Relaxed crystal structures

MnRuSi (Pnma), relaxed in r2SCAN:
{"group": "Pnma", "cell": {"a": 6.194, "b": 3.888, "c": 6.983}, "sites": [["Mn", "4c", 0.0218, 0.25, 0.1819], ["Ru", "4c", 0.1618, 0.25, 0.5619], ["Si", "4c", 0.2815, 0.25, 0.8813]]}

CrIrSi (Pnma), relaxed in r2SCAN:
{"group": "Pnma", "cell": {"a": 6.178, "b": 3.863, "c": 7.066}, "sites": [["Cr", "4c", 0.0276, 0.25, 0.1805], ["Ir", "4c", 0.155, 0.25, 0.5618], ["Si", "4c", 0.2715, 0.25, 0.8767]]}
